Relaxed structures: P63/mmc AlTi4N3(0001) on Pbcn Mo2C(010)

10 cells of AlTi4N3(0001) on 3 of Mo2C(010), with [1-100] along [001]; the film is strained by +0.9% and −4.9% in the plane and +1.4% along its normal. The learned potential PET-MAD placed the film on the substrate, for up to three pairs of terminations. DFT then relaxed up to 6 Å on each side of the interface, with the rest of the substrate held and the rest of the film rigid, and the same atoms of each slab alone.

The interface (10 Al, 24 C, 48 Mo, 30 N and 40 Ti atoms), relaxed in r2SCAN+rVV10:
152
Lattice="0 5.2073 0 -14.1628 0 0 0 0 35.84" pbc="T T F"
C -11.804 3.9 6.816
C -7.083 3.9 6.816
C -2.362 3.9 6.816
Mo -10.554 0.239 7.148
Mo -5.833 0.239 7.148
Mo -1.112 0.239 7.148
Mo -13.056 2.352 7.15
Mo -8.335 2.352 7.15
Mo -3.614 2.352 7.15
C -11.803 1.297 8.346
C -7.082 1.297 8.346
C -2.361 1.297 8.346
Mo -10.54 3.008 8.362
Mo -5.819 3.008 8.362
Mo -1.098 3.008 8.362
Mo -13.065 4.793 8.362
Mo -8.344 4.793 8.362
Mo -3.623 4.793 8.362
Mo -10.654 0.425 9.938
Mo -5.933 0.425 9.938
Mo -1.212 0.425 9.938
Mo -12.952 2.175 9.938
Mo -8.231 2.175 9.938
Mo -3.511 2.175 9.938
C -9.442 3.903 9.947
C -4.721 3.903 9.947
C 0 3.903 9.947
C -9.442 1.301 11.406
C -4.721 1.301 11.406
C 0 1.301 11.406
Mo -10.65 3.016 11.404
Mo -5.929 3.016 11.404
Mo -1.208 3.016 11.404
Mo -12.957 4.793 11.407
Mo -8.236 4.793 11.407
Mo -3.515 4.793 11.407
Mo -1.154 0.412 12.945
Mo -13.012 2.183 12.944
C -2.37 3.899 12.936
Mo -10.586 0.414 12.951
Mo -5.88 0.421 12.966
Mo -8.312 2.188 12.993
Mo -3.586 2.174 12.958
C -11.787 3.896 12.95
C -7.097 3.905 12.958
Mo -13.048 4.814 14.333
C -11.777 1.282 14.449
C -2.371 1.289 14.444
Mo -10.538 2.99 14.373
Mo -5.862 2.988 14.369
Mo -1.148 2.991 14.355
Mo -8.315 4.805 14.418
Mo -3.613 4.792 14.359
C -7.106 1.31 14.509
Mo -12.99 2.191 15.923
C -4.727 3.887 15.923
C -0.015 3.911 15.93
Mo -5.924 0.443 16.047
Mo -1.235 0.396 15.972
Mo -3.546 2.11 15.992
C -9.465 3.925 15.996
Mo -10.658 0.481 16.051
Mo -8.264 2.17 16.099
Mo -10.828 3.003 17.205
Mo -12.932 4.877 17.199
Mo -1.253 2.909 17.257
Mo -5.95 2.97 17.271
Mo -3.494 4.776 17.262
Mo -8.193 4.898 17.295
C -14.11 1.336 17.484
C -4.601 1.33 17.71
C -9.589 1.344 17.811
Ti -5.832 0.534 19.298
Ti -11.402 0.556 19.326
Ti -0.229 0.587 19.438
Ti -12.925 3.169 19.403
Ti -4.427 3.136 19.469
Ti -3.063 0.647 19.551
Ti -10.04 3.098 19.573
Ti -7.278 3.173 19.573
Ti -8.673 0.553 19.652
Ti -1.643 3.241 19.687
N -12.919 1.43 20.569
N -11.514 4.038 20.641
N -10.126 1.421 20.745
N -7.236 1.436 20.681
N -4.474 1.447 20.708
N -1.593 1.475 20.704
N -5.847 4.045 20.669
N -3.062 4.115 20.737
N -0.153 4.068 20.672
N -8.672 4.055 20.765
Ti -12.928 4.963 21.838
Ti -11.531 2.318 21.887
Ti -8.685 2.335 21.938
Ti -5.854 2.323 21.897
Ti -3.024 2.348 21.934
Ti -0.174 2.349 21.9
Ti -10.114 4.918 21.921
Ti -4.444 4.943 21.904
Ti -7.252 4.963 21.913
Ti -1.592 4.994 21.917
N -11.524 0.609 23.175
N -8.683 0.599 23.189
N -5.851 0.612 23.193
N -3.023 0.614 23.184
N -0.17 0.616 23.172
N -12.928 3.221 23.167
N -10.11 3.202 23.185
N -7.262 3.211 23.186
N -4.439 3.219 23.186
N -1.596 3.22 23.179
Ti -12.933 1.484 24.443
Ti -10.1 1.484 24.443
Ti -7.268 1.484 24.443
Ti -4.435 1.484 24.443
Ti -1.603 1.484 24.443
Ti -11.516 4.088 24.443
Ti -8.684 4.088 24.443
Ti -5.851 4.088 24.443
Ti -3.019 4.088 24.443
Ti -0.186 4.088 24.443
N -11.514 2.37 25.658
N -8.681 2.37 25.658
N -5.849 2.37 25.658
N -3.016 2.37 25.658
N -0.184 2.37 25.658
N -12.93 4.974 25.658
N -10.098 4.974 25.658
N -7.265 4.974 25.658
N -4.433 4.974 25.658
N -1.6 4.974 25.658
Ti -11.514 0.652 26.831
Ti -8.681 0.652 26.831
Ti -5.849 0.652 26.831
Ti -3.016 0.652 26.831
Ti -0.184 0.652 26.831
Ti -12.93 3.256 26.831
Ti -10.098 3.256 26.831
Ti -7.265 3.256 26.831
Ti -4.433 3.256 26.831
Ti -1.6 3.256 26.831
Al -12.932 1.565 29.07
Al -10.099 1.565 29.07
Al -7.267 1.565 29.07
Al -4.434 1.565 29.07
Al -1.601 1.565 29.07
Al -11.515 4.168 29.07
Al -8.683 4.168 29.07
Al -5.85 4.168 29.07
Al -3.018 4.168 29.07
Al -0.185 4.168 29.07

The strained slab of P63/mmc AlTi4N3(0001) alone (10 Al, 30 N and 40 Ti atoms), relaxed in r2SCAN+rVV10:
80
Lattice="0 5.2073 0 -14.1628 0 0 0 0 23.04" pbc="T T F"
Ti -11.564 0.592 6.769
Ti -8.732 0.592 6.769
Ti -5.899 0.592 6.769
Ti -3.067 0.592 6.769
Ti -0.234 0.592 6.769
Ti -12.981 3.195 6.769
Ti -10.148 3.195 6.769
Ti -7.315 3.195 6.769
Ti -4.483 3.195 6.769
Ti -1.65 3.195 6.769
N -12.98 1.471 7.91
N -10.148 1.471 7.91
N -7.315 1.471 7.91
N -4.483 1.471 7.91
N -1.65 1.471 7.91
N -11.564 4.075 7.91
N -8.732 4.074 7.91
N -5.899 4.075 7.91
N -3.067 4.074 7.91
N -0.234 4.074 7.91
Ti -11.564 2.357 9.133
Ti -8.732 2.357 9.133
Ti -5.899 2.357 9.133
Ti -3.067 2.357 9.133
Ti -0.234 2.357 9.133
Ti -12.981 4.961 9.133
Ti -10.148 4.961 9.133
Ti -7.316 4.961 9.133
Ti -4.483 4.961 9.133
Ti -1.65 4.961 9.133
N -11.564 0.627 10.415
N -8.732 0.627 10.415
N -5.899 0.627 10.415
N -3.067 0.627 10.415
N -0.234 0.627 10.415
N -12.981 3.231 10.415
N -10.148 3.231 10.415
N -7.316 3.231 10.415
N -4.483 3.231 10.415
N -1.651 3.231 10.415
Ti -12.981 1.503 11.673
Ti -10.149 1.503 11.673
Ti -7.316 1.503 11.673
Ti -4.484 1.503 11.673
Ti -1.651 1.503 11.673
Ti -11.565 4.106 11.673
Ti -8.732 4.106 11.673
Ti -5.9 4.106 11.673
Ti -3.067 4.106 11.673
Ti -0.235 4.106 11.673
N -11.563 2.389 12.888
N -8.73 2.389 12.888
N -5.898 2.389 12.888
N -3.065 2.389 12.888
N -0.233 2.389 12.888
N -12.979 4.993 12.888
N -10.146 4.993 12.888
N -7.314 4.993 12.888
N -4.481 4.993 12.888
N -1.649 4.993 12.888
Ti -11.563 0.671 14.061
Ti -8.73 0.671 14.061
Ti -5.897 0.671 14.061
Ti -3.065 0.671 14.061
Ti -0.232 0.671 14.061
Ti -12.979 3.274 14.061
Ti -10.146 3.274 14.061
Ti -7.314 3.274 14.061
Ti -4.481 3.274 14.061
Ti -1.649 3.274 14.061
Al -12.98 1.583 16.3
Al -10.148 1.583 16.3
Al -7.315 1.583 16.3
Al -4.483 1.583 16.3
Al -1.65 1.583 16.3
Al -11.564 4.187 16.3
Al -8.732 4.187 16.3
Al -5.899 4.187 16.3
Al -3.066 4.187 16.3
Al -0.234 4.187 16.3

The interface (10 Al, 24 C, 48 Mo, 30 N and 40 Ti atoms), relaxed in r2SCAN+rVV10:
152
Lattice="0 5.2073 0 -14.1628 0 0 0 0 35.84" pbc="T T F"
C -11.803 1.304 6.795
C -7.083 1.304 6.795
C -2.362 1.304 6.795
Mo -10.823 3.021 7.016
Mo -6.102 3.021 7.016
Mo -1.382 3.021 7.016
Mo -12.772 4.79 7.017
Mo -8.051 4.79 7.017
Mo -3.33 4.79 7.017
C -14.161 3.905 8.324
C -9.44 3.905 8.324
C -4.719 3.905 8.324
Mo -10.652 0.409 8.388
Mo -5.931 0.409 8.388
Mo -1.21 0.409 8.388
Mo -12.954 2.192 8.389
Mo -8.233 2.192 8.389
Mo -3.513 2.192 8.389
Mo -10.64 3.012 9.843
Mo -5.919 3.012 9.843
Mo -1.198 3.012 9.843
Mo -12.967 4.797 9.845
Mo -8.246 4.797 9.845
Mo -3.526 4.797 9.845
C -9.443 1.301 9.87
C -4.722 1.301 9.87
C -0.001 1.301 9.87
Mo -10.597 0.409 11.388
Mo -5.876 0.409 11.388
Mo -1.155 0.409 11.388
Mo -13.008 2.193 11.389
Mo -8.287 2.193 11.389
Mo -3.566 2.193 11.389
C -11.802 3.904 11.381
C -7.081 3.904 11.381
C -2.36 3.904 11.381
C -11.796 1.305 12.867
C -7.092 1.293 12.863
C -2.356 1.299 12.855
Mo -10.614 3.028 12.891
Mo -5.895 3.003 12.861
Mo -1.168 3.021 12.877
Mo -12.984 4.795 12.876
Mo -8.271 4.776 12.891
Mo -3.553 4.791 12.868
Mo -10.636 0.402 14.411
Mo -5.941 0.389 14.404
Mo -1.196 0.396 14.388
Mo -12.942 2.2 14.421
Mo -8.241 2.188 14.416
Mo -3.514 2.196 14.385
C -14.144 3.904 14.377
C -9.438 3.897 14.41
C -4.738 3.891 14.359
Mo -3.541 4.776 15.829
C -14.16 1.297 15.912
C -9.434 1.289 15.906
C -4.718 1.285 15.897
Mo -5.901 3.002 15.868
Mo -1.164 3.042 15.87
Mo -10.619 3.062 15.944
Mo -12.974 4.776 15.898
Mo -8.27 4.704 15.971
Mo -6.011 0.387 17.305
Mo -1.352 0.436 17.259
Mo -10.764 0.516 17.309
Mo -8.081 2.047 17.301
Mo -12.848 2.165 17.33
Mo -3.403 2.184 17.261
C -2.413 3.931 17.421
C -6.91 3.751 17.582
C -11.894 3.989 17.593
Ti -10.735 3.742 19.407
Ti -13.521 3.844 19.442
Ti -5.118 3.796 19.378
Ti -2.193 3.79 19.487
Ti -7.886 3.873 19.486
Ti -9.313 1.186 19.591
Ti -3.656 1.177 19.582
Ti -0.784 1.213 19.61
Ti -12.152 1.172 19.655
Ti -6.48 1.238 19.655
N -3.65 4.628 20.64
N -10.731 2.089 20.719
N -5.052 2.115 20.716
N -2.237 2.085 20.722
N -12.127 4.638 20.699
N -9.324 4.677 20.703
N -6.469 4.683 20.714
N -0.804 4.685 20.734
N -13.541 2.119 20.757
N -7.906 2.128 20.753
Ti -10.725 0.354 21.933
Ti -7.9 0.365 21.948
Ti -5.05 0.354 21.93
Ti -2.236 0.365 21.926
Ti -12.145 2.993 21.924
Ti -9.317 2.986 21.911
Ti -6.471 3.001 21.929
Ti -3.65 2.985 21.904
Ti -0.814 2.981 21.92
Ti -13.567 0.353 21.953
N -12.144 1.233 23.215
N -9.313 1.244 23.207
N -6.477 1.238 23.204
N -3.646 1.238 23.206
N -0.818 1.243 23.204
N -13.559 3.841 23.208
N -10.727 3.839 23.212
N -7.896 3.846 23.202
N -5.061 3.843 23.206
N -2.23 3.842 23.204
Ti -13.56 2.112 24.467
Ti -10.728 2.112 24.467
Ti -7.895 2.112 24.467
Ti -5.063 2.112 24.467
Ti -2.23 2.112 24.467
Ti -12.144 4.716 24.467
Ti -9.311 4.716 24.467
Ti -6.479 4.716 24.467
Ti -3.646 4.716 24.467
Ti -0.814 4.716 24.467
N -13.558 0.395 25.682
N -10.725 0.395 25.682
N -7.893 0.395 25.682
N -5.06 0.395 25.682
N -2.228 0.395 25.682
N -12.142 2.998 25.682
N -9.309 2.998 25.682
N -6.477 2.998 25.682
N -3.644 2.998 25.682
N -0.811 2.998 25.682
Ti -12.142 1.28 26.855
Ti -9.309 1.28 26.855
Ti -6.476 1.28 26.855
Ti -3.644 1.28 26.855
Ti -0.811 1.28 26.855
Ti -13.558 3.884 26.855
Ti -10.725 3.884 26.855
Ti -7.893 3.884 26.855
Ti -5.06 3.884 26.855
Ti -2.228 3.884 26.855
Al -13.559 2.193 29.094
Al -10.727 2.193 29.094
Al -7.894 2.193 29.094
Al -5.062 2.193 29.094
Al -2.229 2.193 29.094
Al -12.143 4.796 29.094
Al -9.31 4.796 29.094
Al -6.478 4.796 29.094
Al -3.645 4.796 29.094
Al -0.813 4.796 29.094
